Relaxed structures: R-3c LaAlO3(10-14) on Pnma GeSe(001)

2 cells of LaAlO3(10-14) on 2 of GeSe(001), with [20-2-1] along [010]; the film is strained by +1.9% and +0.2% in the plane and −0.2% along its normal. The learned potential PET-MAD placed the film on the substrate, for up to three pairs of terminations. DFT then relaxed up to 6 Å on each side of the interface, with the rest of the substrate held and the rest of the film rigid, and the same atoms of each slab alone.

The strained slab of R-3c LaAlO3(10-14) alone (28 Al, 28 La and 84 O atoms), relaxed in r2SCAN+rVV10:
140
Lattice="7.5709 0 0 0 10.9043 0 0 0 32" pbc="T T F"
O 0.104 2.832 6.99
O 3.891 4.851 6.99
O 0.104 8.284 6.99
O 3.891 10.303 6.99
La 5.751 3.827 7.938
La 1.966 3.857 7.937
La 1.966 9.309 7.937
La 5.751 9.279 7.938
O 1.97 1.052 7.953
O 5.755 1.178 7.957
O 1.97 6.504 7.953
O 5.755 6.631 7.957
Al 3.873 0.88 8.058
Al 0.089 1.351 8.058
Al 3.873 6.332 8.058
Al 0.089 6.803 8.058
O 3.809 2.566 9.1
O 0.027 5.116 9.1
O 3.809 8.018 9.1
O 0.027 10.569 9.1
O 0.154 2.34 9.549
O 3.934 5.343 9.549
O 0.154 7.792 9.549
O 3.934 10.795 9.549
O 5.766 3.719 10.644
O 5.766 9.171 10.644
La 1.983 1.108 10.676
La 5.769 1.123 10.675
Al 0.09 3.817 10.665
Al 3.877 3.866 10.665
O 1.981 3.963 10.652
La 1.983 6.56 10.676
La 5.769 6.576 10.675
Al 0.09 9.269 10.665
Al 3.877 9.318 10.665
O 1.981 9.415 10.652
O 3.787 2.435 11.943
O 7.566 5.247 11.942
O 3.787 7.887 11.943
O 7.566 10.699 11.942
O 0.19 2.533 12.062
O 3.984 5.15 12.062
O 0.19 7.985 12.062
O 3.984 10.602 12.062
O 1.985 0.96 13.329
Al 0.094 1.115 13.336
Al 3.879 1.115 13.336
O 5.774 1.269 13.341
La 1.984 3.847 13.336
La 5.77 3.836 13.336
O 1.985 6.412 13.329
Al 0.094 6.567 13.336
Al 3.879 6.567 13.336
O 5.774 6.721 13.341
La 1.984 9.299 13.336
La 5.77 9.289 13.336
O 0.204 2.555 14.592
O 3.976 5.128 14.592
O 0.204 8.008 14.592
O 3.976 10.58 14.592
O 3.766 2.398 14.745
O 7.561 5.279 14.744
O 3.766 7.85 14.745
O 7.561 10.731 14.744
La 1.978 1.11 16
La 5.763 1.121 16
O 5.763 3.686 15.993
Al 0.087 3.841 16
Al 3.872 3.841 16
O 1.981 3.995 16.004
La 1.978 6.563 16
La 5.763 6.573 16
O 5.763 9.138 15.993
Al 0.087 9.293 16
Al 3.872 9.293 16
O 1.981 9.447 16.004
O 0.184 2.401 17.255
O 3.982 5.282 17.256
O 0.184 7.854 17.255
O 3.982 10.734 17.256
O 3.769 2.553 17.407
O 7.544 5.124 17.409
O 3.769 8.005 17.407
O 7.544 10.576 17.409
O 1.97 0.96 18.656
Al 0.08 1.115 18.663
Al 3.865 1.115 18.663
O 5.759 1.269 18.668
La 1.97 3.847 18.663
La 5.756 3.836 18.663
O 1.97 6.412 18.656
Al 0.08 6.567 18.663
Al 3.865 6.567 18.663
O 5.759 6.721 18.668
La 1.97 9.299 18.663
La 5.756 9.289 18.663
O 3.767 2.533 19.93
O 7.56 5.145 19.929
O 3.767 7.985 19.93
O 7.56 10.597 19.929
O 0.178 2.435 20.045
O 3.957 5.244 20.043
O 0.178 7.887 20.045
O 3.957 10.697 20.043
La 1.966 1.109 21.316
La 5.752 1.125 21.315
O 5.763 3.717 21.333
Al 3.867 3.82 21.328
Al 0.083 3.861 21.328
O 1.979 3.962 21.341
La 1.966 6.561 21.316
La 5.752 6.577 21.315
O 5.763 9.169 21.333
Al 0.083 9.313 21.328
Al 3.867 9.273 21.328
O 1.979 9.414 21.341
O 3.804 2.343 22.441
O 0.013 5.336 22.443
O 3.804 7.795 22.441
O 0.013 10.789 22.443
O 0.152 2.561 22.881
O 3.942 5.12 22.881
O 0.152 8.013 22.881
O 3.942 10.572 22.881
Al 0.083 0.88 23.934
Al 3.87 1.349 23.934
Al 0.083 6.332 23.934
Al 3.87 6.801 23.934
O 1.989 1.037 24.04
O 5.775 1.189 24.047
La 5.777 3.823 24.045
La 1.992 3.862 24.044
O 1.989 6.49 24.04
O 5.775 6.641 24.047
La 1.992 9.315 24.044
La 5.777 9.275 24.045
O 3.845 2.839 25.004
O 0.062 4.839 25.004
O 3.845 8.291 25.004
O 0.062 10.291 25.004
